Relaxed structures: Zn0.75Mg0.25Se/Hg0.3125Mg0.6875S on GaAs(001)

Each layer is strained to the substrate's lattice, and an alloy is one quasirandom cell.

A superlattice of the two layers (Hg9Mg20S24Se24Zn19), relaxed in r2SCAN:
96
Lattice="7.9917 0 0 0 7.9917 0 0 0 34.9051" pbc="T T T"
Zn 0.006 7.977 0.722
Zn 0.018 4.013 0.754
Mg 3.995 4.006 0.759
Zn 3.976 7.969 0.765
Se 6.009 0 2.156
Se 1.942 3.999 2.236
Se 6.064 3.995 2.218
Se 1.971 7.987 2.181
Zn 1.958 1.983 3.611
Zn 6.034 1.981 3.605
Zn 1.962 6.009 3.607
Zn 6.033 6.011 3.601
Se 3.994 5.997 4.95
Se 3.997 1.996 4.963
Se 0.001 1.992 5.098
Se 0.009 6 5.079
Zn 0.02 4.011 6.522
Mg 3.986 4.005 6.497
Zn 0.019 7.978 6.515
Mg 3.986 7.983 6.496
Se 1.944 0.004 8.015
Se 1.95 3.992 8.035
Se 6.046 4.051 7.974
Se 6.051 7.948 7.956
Mg 6.041 1.992 9.443
Zn 1.962 6.008 9.442
Zn 6.033 6.014 9.433
Zn 1.96 1.983 9.46
Se 4 6.041 10.808
Se 3.952 1.941 10.865
Se 0 5.997 10.917
Se 0.054 1.995 10.983
Mg 3.992 4.004 12.318
Zn 3.985 7.97 12.311
Zn 0.021 4.015 12.363
Zn 0.017 7.973 12.372
Se 1.966 4.002 13.823
Se 6.041 3.993 13.804
Se 2.023 7.977 13.781
Se 5.977 7.984 13.761
Zn 2.011 1.982 15.205
Zn 5.981 1.981 15.203
Zn 2.014 6.001 15.217
Zn 5.988 6.001 15.203
Se 0.002 1.981 16.585
Se 3.995 2.062 16.632
Se 4 5.897 16.628
Se 0.005 6.008 16.582
Hg 0.035 3.995 18.306
Mg 3.984 3.981 18.314
Hg 0.009 7.989 18.323
Hg 3.963 7.967 18.25
S 2.084 3.996 19.84
S 5.928 4.066 19.765
S 5.971 7.942 19.844
S 2.006 0.003 19.914
Mg 1.993 2.015 21.265
Hg 5.972 2.024 21.312
Mg 2.004 5.981 21.274
Mg 5.991 5.982 21.263
S 4.009 5.995 22.679
S 7.981 5.99 22.67
S 0.077 2.007 22.772
S 3.891 2.007 22.791
Mg 4.005 4.032 24.122
Mg 7.97 4.027 24.122
Mg 4.006 7.966 24.119
Mg 7.975 7.966 24.121
S 5.985 3.999 25.545
S 1.994 4.116 25.478
S 2.001 7.897 25.496
S 5.984 7.984 25.557
Hg 2.027 2.019 26.921
Mg 5.976 2.002 26.956
Mg 2.005 5.997 27.007
Mg 5.972 5.985 26.973
S 7.982 5.983 28.338
S 7.932 2.016 28.399
S 3.99 5.888 28.402
S 4.068 2.07 28.473
Hg 3.97 7.952 29.893
Hg 7.982 7.978 29.92
Hg 0.014 4.015 29.985
Mg 3.982 4.003 29.953
S 5.91 4.095 31.437
S 2.08 4 31.487
S 5.982 7.922 31.477
S 1.983 7.983 31.511
Mg 1.981 1.993 32.875
Hg 5.982 2.017 32.926
Mg 1.995 5.994 32.903
Mg 5.997 6.001 32.941
S 0.01 5.983 34.34
S 3.986 6.047 34.322
S 3.891 1.936 34.387
S 0.071 2.011 34.397
